Relaxed structures from a DFT study of SiH2Br2 adsorbed on Si-terminated tetragonal WSi2(112)

They can include metastable forms and reference structures, such as a clean host or a free molecule. Learned potentials proposed many of the starting structures, and made any amorphous part.

A slab (Br2H2Si61W24), relaxed in rev-vdW-DF2 with the first 48 atoms held:
89
Lattice="12.8777 0 0 -3.2607 9.6582 0 0 0 25" pbc="T T F"
Si 3.079 3.092 6
Si 9.518 3.092 6
Si -0.154 6.311 6
Si 6.285 6.311 6
Si 3.051 9.531 6
Si 9.49 9.531 6
Si 5.51 2.3 6.67
Si 11.949 2.3 6.67
Si 2.276 5.519 6.67
Si 8.715 5.519 6.67
Si -0.957 8.739 6.67
Si 5.482 8.739 6.67
W 1.479 1.485 7.322
W 7.918 1.485 7.322
W 4.685 4.705 7.322
W 11.124 4.705 7.322
W 1.451 7.924 7.322
W 7.89 7.924 7.322
Si 3.887 0.671 7.973
Si 10.326 0.671 7.973
Si 0.654 3.89 7.973
Si 7.093 3.89 7.973
Si 3.86 7.109 7.973
Si 10.299 7.109 7.973
Si 3.085 3.098 8.643
Si 9.524 3.098 8.643
Si -0.148 6.317 8.643
Si 6.29 6.317 8.643
Si 3.057 9.537 8.643
Si 9.496 9.537 8.643
W 5.493 2.283 9.294
W 11.932 2.283 9.294
W 2.26 5.503 9.294
W 8.699 5.503 9.294
W -0.973 8.722 9.294
W 5.465 8.722 9.294
Si 1.462 1.468 9.946
Si 7.901 1.468 9.946
Si 4.668 4.688 9.946
Si 11.107 4.688 9.946
Si 1.435 7.907 9.946
Si 7.874 7.907 9.946
Si 3.893 0.676 10.616
Si 10.332 0.676 10.616
Si 0.66 3.896 10.616
Si 7.099 3.896 10.616
Si 3.866 7.115 10.616
Si 10.304 7.115 10.616
W 3.076 3.089 11.27
W 9.516 3.089 11.273
W -0.156 6.309 11.27
W 6.281 6.311 11.275
W 3.049 9.53 11.27
W 9.486 9.53 11.273
Si 5.508 2.295 11.88
Si 11.946 2.297 11.886
Si 2.274 5.515 11.884
Si 8.718 5.51 11.864
Si -0.955 8.735 11.872
Si 5.478 8.736 11.883
Si 1.448 1.473 12.765
Si 7.889 1.471 12.768
Si 4.654 4.688 12.764
Si 11.097 4.688 12.771
Si 1.425 7.908 12.768
Si 7.859 7.916 12.753
W 3.92 0.701 13.178
W 10.358 0.7 13.179
W 0.688 3.92 13.177
W 7.125 3.918 13.174
W 3.891 7.139 13.179
W 10.331 7.141 13.17
Si 3.049 3.099 13.886
Si 9.486 3.099 13.892
Si -0.184 6.32 13.881
Si 6.242 6.316 13.893
Si 3.021 9.539 13.886
Si 9.456 9.534 13.892
Si 8.634 5.716 14.345
Si 5.456 2.468 14.389
Si 11.9 2.454 14.402
Si 2.224 5.675 14.399
Si -1.02 8.909 14.371
Si 5.425 8.907 14.393
H -1.43 5.091 16.15
Si 10.967 5.492 17.497
Br 8.797 4.974 17.65
Br -1.617 7.686 17.743
H -1.212 4.804 18.61

A slab (Br2H2Si61W24), relaxed in rev-vdW-DF2 with the first 48 atoms held:
89
Lattice="12.8777 0 0 -3.2607 9.6582 0 0 0 25" pbc="T T F"
Si 3.079 3.092 6
Si 9.518 3.092 6
Si -0.154 6.311 6
Si 6.285 6.311 6
Si 3.051 9.531 6
Si 9.49 9.531 6
Si 5.51 2.3 6.67
Si 11.949 2.3 6.67
Si 2.276 5.519 6.67
Si 8.715 5.519 6.67
Si -0.957 8.739 6.67
Si 5.482 8.739 6.67
W 1.479 1.485 7.322
W 7.918 1.485 7.322
W 4.685 4.705 7.322
W 11.124 4.705 7.322
W 1.451 7.924 7.322
W 7.89 7.924 7.322
Si 3.887 0.671 7.973
Si 10.326 0.671 7.973
Si 0.654 3.89 7.973
Si 7.093 3.89 7.973
Si 3.86 7.109 7.973
Si 10.299 7.109 7.973
Si 3.085 3.098 8.643
Si 9.524 3.098 8.643
Si -0.148 6.317 8.643
Si 6.29 6.317 8.643
Si 3.057 9.537 8.643
Si 9.496 9.537 8.643
W 5.493 2.283 9.294
W 11.932 2.283 9.294
W 2.26 5.503 9.294
W 8.699 5.503 9.294
W -0.973 8.722 9.294
W 5.465 8.722 9.294
Si 1.462 1.468 9.946
Si 7.901 1.468 9.946
Si 4.668 4.688 9.946
Si 11.107 4.688 9.946
Si 1.435 7.907 9.946
Si 7.874 7.907 9.946
Si 3.893 0.676 10.616
Si 10.332 0.676 10.616
Si 0.66 3.896 10.616
Si 7.099 3.896 10.616
Si 3.866 7.115 10.616
Si 10.304 7.115 10.616
W 3.077 3.089 11.272
W 9.517 3.088 11.277
W -0.156 6.307 11.275
W 6.281 6.309 11.274
W 3.049 9.527 11.272
W 9.488 9.529 11.271
Si 5.503 2.299 11.88
Si 11.944 2.296 11.884
Si 2.272 5.517 11.882
Si 8.705 5.524 11.863
Si -0.962 8.741 11.872
Si 5.477 8.736 11.885
Si 11.118 4.671 12.745
Si 1.467 1.457 12.76
Si 7.903 1.452 12.757
Si 4.671 4.673 12.762
Si 1.441 7.891 12.757
Si 7.875 7.895 12.764
W 3.918 0.704 13.18
W 10.357 0.703 13.179
W 0.684 3.923 13.181
W 7.122 3.923 13.175
W 3.89 7.143 13.179
W 10.33 7.143 13.17
Si 3.088 3.049 13.889
Si 9.523 3.037 13.896
Si -0.15 6.263 13.895
Si 6.293 6.266 13.893
Si 3.06 9.487 13.889
Si 9.503 9.488 13.884
Si 8.954 5.406 14.339
Si -0.72 2.205 14.394
Si 5.725 2.208 14.383
Si 2.484 5.43 14.389
Si -0.739 8.637 14.366
Si 5.683 8.651 14.397
H 8.314 8.244 16.162
Si 8.73 7.741 17.497
Br 8.217 5.566 17.616
Br -1.952 8.033 17.728
H 8.052 8.416 18.629

A slab (Br2H2Si61W24), relaxed in rev-vdW-DF2 with the first 48 atoms held:
89
Lattice="12.8777 0 0 -3.2607 9.6582 0 0 0 25" pbc="T T F"
Si 3.079 3.092 6
Si 9.518 3.092 6
Si -0.154 6.311 6
Si 6.285 6.311 6
Si 3.051 9.531 6
Si 9.49 9.531 6
Si 5.51 2.3 6.67
Si 11.949 2.3 6.67
Si 2.276 5.519 6.67
Si 8.715 5.519 6.67
Si -0.957 8.739 6.67
Si 5.482 8.739 6.67
W 1.479 1.485 7.322
W 7.918 1.485 7.322
W 4.685 4.705 7.322
W 11.124 4.705 7.322
W 1.451 7.924 7.322
W 7.89 7.924 7.322
Si 3.887 0.671 7.973
Si 10.326 0.671 7.973
Si 0.654 3.89 7.973
Si 7.093 3.89 7.973
Si 3.86 7.109 7.973
Si 10.299 7.109 7.973
Si 3.085 3.098 8.643
Si 9.524 3.098 8.643
Si -0.148 6.317 8.643
Si 6.29 6.317 8.643
Si 3.057 9.537 8.643
Si 9.496 9.537 8.643
W 5.493 2.283 9.294
W 11.932 2.283 9.294
W 2.26 5.503 9.294
W 8.699 5.503 9.294
W -0.973 8.722 9.294
W 5.465 8.722 9.294
Si 1.462 1.468 9.946
Si 7.901 1.468 9.946
Si 4.668 4.688 9.946
Si 11.107 4.688 9.946
Si 1.435 7.907 9.946
Si 7.874 7.907 9.946
Si 3.893 0.676 10.616
Si 10.332 0.676 10.616
Si 0.66 3.896 10.616
Si 7.099 3.896 10.616
Si 3.866 7.115 10.616
Si 10.304 7.115 10.616
W 3.077 3.09 11.27
W 9.517 3.09 11.268
W -0.156 6.309 11.271
W 6.282 6.31 11.269
W 3.05 9.529 11.271
W 9.489 9.528 11.27
Si 5.505 2.299 11.884
Si 11.942 2.3 11.878
Si 2.272 5.519 11.882
Si 8.71 5.518 11.879
Si -0.961 8.737 11.883
Si 5.477 8.738 11.883
Si 1.467 1.455 12.76
Si 7.903 1.458 12.769
Si 4.669 4.676 12.765
Si 11.11 4.675 12.767
Si 1.436 7.895 12.765
Si 7.874 7.894 12.763
W 3.917 0.703 13.178
W 10.357 0.703 13.174
W 0.686 3.923 13.175
W 7.122 3.925 13.172
W 3.889 7.143 13.179
W 10.329 7.142 13.177
Si 3.088 3.056 13.885
Si 9.526 3.052 13.884
Si -0.148 6.271 13.889
Si 6.292 6.275 13.885
Si 3.06 9.496 13.887
Si 9.497 9.488 13.886
Si -0.729 2.215 14.376
Si 5.691 2.232 14.396
Si 2.457 5.447 14.389
Si 8.902 5.439 14.38
Si -0.769 8.661 14.392
Si 5.669 8.667 14.393
H 11.363 1.657 17.234
Br 8.38 2.23 17.286
Br 11.092 4.678 17.392
Si 10.472 2.612 17.944
H 10.536 2.486 19.42

A slab (Br2H2Si61W24), relaxed in rev-vdW-DF2 with the first 48 atoms held:
89
Lattice="12.8777 0 0 -3.2607 9.6582 0 0 0 25" pbc="T T F"
Si 3.079 3.092 6
Si 9.518 3.092 6
Si -0.154 6.311 6
Si 6.285 6.311 6
Si 3.051 9.531 6
Si 9.49 9.531 6
Si 5.51 2.3 6.67
Si 11.949 2.3 6.67
Si 2.276 5.519 6.67
Si 8.715 5.519 6.67
Si -0.957 8.739 6.67
Si 5.482 8.739 6.67
W 1.479 1.485 7.322
W 7.918 1.485 7.322
W 4.685 4.705 7.322
W 11.124 4.705 7.322
W 1.451 7.924 7.322
W 7.89 7.924 7.322
Si 3.887 0.671 7.973
Si 10.326 0.671 7.973
Si 0.654 3.89 7.973
Si 7.093 3.89 7.973
Si 3.86 7.109 7.973
Si 10.299 7.109 7.973
Si 3.085 3.098 8.643
Si 9.524 3.098 8.643
Si -0.148 6.317 8.643
Si 6.29 6.317 8.643
Si 3.057 9.537 8.643
Si 9.496 9.537 8.643
W 5.493 2.283 9.294
W 11.932 2.283 9.294
W 2.26 5.503 9.294
W 8.699 5.503 9.294
W -0.973 8.722 9.294
W 5.465 8.722 9.294
Si 1.462 1.468 9.946
Si 7.901 1.468 9.946
Si 4.668 4.688 9.946
Si 11.107 4.688 9.946
Si 1.435 7.907 9.946
Si 7.874 7.907 9.946
Si 3.893 0.676 10.616
Si 10.332 0.676 10.616
Si 0.66 3.896 10.616
Si 7.099 3.896 10.616
Si 3.866 7.115 10.616
Si 10.304 7.115 10.616
W 3.076 3.089 11.272
W 9.517 3.088 11.277
W -0.156 6.307 11.275
W 6.281 6.309 11.274
W 3.048 9.527 11.272
W 9.487 9.529 11.272
Si 5.502 2.299 11.88
Si 11.944 2.296 11.884
Si 2.272 5.517 11.882
Si 8.704 5.524 11.863
Si -0.962 8.741 11.872
Si 5.477 8.736 11.884
Si 11.118 4.671 12.745
Si 1.467 1.457 12.76
Si 7.903 1.452 12.757
Si 4.671 4.674 12.762
Si 1.441 7.891 12.757
Si 7.875 7.895 12.764
W 3.918 0.704 13.18
W 10.358 0.703 13.18
W 0.684 3.923 13.181
W 7.122 3.923 13.175
W 3.89 7.143 13.179
W 10.33 7.143 13.171
Si 3.089 3.049 13.889
Si 9.523 3.036 13.896
Si -0.15 6.262 13.895
Si 6.294 6.266 13.894
Si 3.06 9.487 13.889
Si 9.503 9.487 13.884
Si 8.956 5.404 14.338
Si -0.717 2.204 14.394
Si 5.726 2.208 14.383
Si 2.485 5.43 14.389
Si -0.738 8.636 14.365
Si 5.682 8.652 14.396
H 8.301 8.212 16.161
Si 8.731 7.721 17.495
Br 8.267 5.535 17.615
Br -1.958 8.062 17.725
H 8.039 8.379 18.629

A slab (Br2H2Si61W24), relaxed in rev-vdW-DF2 with the first 48 atoms held:
89
Lattice="12.8777 0 0 -3.2607 9.6582 0 0 0 25" pbc="T T F"
Si 3.079 3.092 6
Si 9.518 3.092 6
Si -0.154 6.311 6
Si 6.285 6.311 6
Si 3.051 9.531 6
Si 9.49 9.531 6
Si 5.51 2.3 6.67
Si 11.949 2.3 6.67
Si 2.276 5.519 6.67
Si 8.715 5.519 6.67
Si -0.957 8.739 6.67
Si 5.482 8.739 6.67
W 1.479 1.485 7.322
W 7.918 1.485 7.322
W 4.685 4.705 7.322
W 11.124 4.705 7.322
W 1.451 7.924 7.322
W 7.89 7.924 7.322
Si 3.887 0.671 7.973
Si 10.326 0.671 7.973
Si 0.654 3.89 7.973
Si 7.093 3.89 7.973
Si 3.86 7.109 7.973
Si 10.299 7.109 7.973
Si 3.085 3.098 8.643
Si 9.524 3.098 8.643
Si -0.148 6.317 8.643
Si 6.29 6.317 8.643
Si 3.057 9.537 8.643
Si 9.496 9.537 8.643
W 5.493 2.283 9.294
W 11.932 2.283 9.294
W 2.26 5.503 9.294
W 8.699 5.503 9.294
W -0.973 8.722 9.294
W 5.465 8.722 9.294
Si 1.462 1.468 9.946
Si 7.901 1.468 9.946
Si 4.668 4.688 9.946
Si 11.107 4.688 9.946
Si 1.435 7.907 9.946
Si 7.874 7.907 9.946
Si 3.893 0.676 10.616
Si 10.332 0.676 10.616
Si 0.66 3.896 10.616
Si 7.099 3.896 10.616
Si 3.866 7.115 10.616
Si 10.304 7.115 10.616
W 3.076 3.09 11.271
W 9.515 3.088 11.272
W -0.155 6.308 11.276
W 6.282 6.309 11.271
W 3.05 9.527 11.275
W 9.487 9.529 11.273
Si 5.505 2.302 11.872
Si 11.944 2.298 11.885
Si 2.272 5.516 11.884
Si 8.708 5.519 11.88
Si -0.967 8.743 11.864
Si 5.478 8.736 11.882
Si 1.445 7.891 12.747
Si 1.463 1.457 12.764
Si 7.908 1.453 12.758
Si 4.673 4.677 12.76
Si 11.109 4.672 12.758
Si 7.877 7.893 12.763
W 3.918 0.704 13.171
W 10.356 0.704 13.179
W 0.685 3.923 13.179
W 7.123 3.924 13.18
W 3.889 7.142 13.181
W 10.328 7.142 13.175
Si 3.092 3.049 13.883
Si 9.527 3.05 13.888
Si -0.149 6.257 13.895
Si 6.294 6.27 13.888
Si 3.056 9.483 13.895
Si 9.499 9.486 13.893
Si -0.721 8.627 14.341
Si -0.73 2.214 14.397
Si 5.726 2.199 14.367
Si 2.486 5.425 14.394
Si 8.928 5.43 14.384
Si 5.687 8.651 14.389
H 1.897 1.813 16.169
Si 2.315 1.314 17.504
Br -1.462 8.799 17.629
Br 4.511 1.603 17.734
H 1.638 1.994 18.635
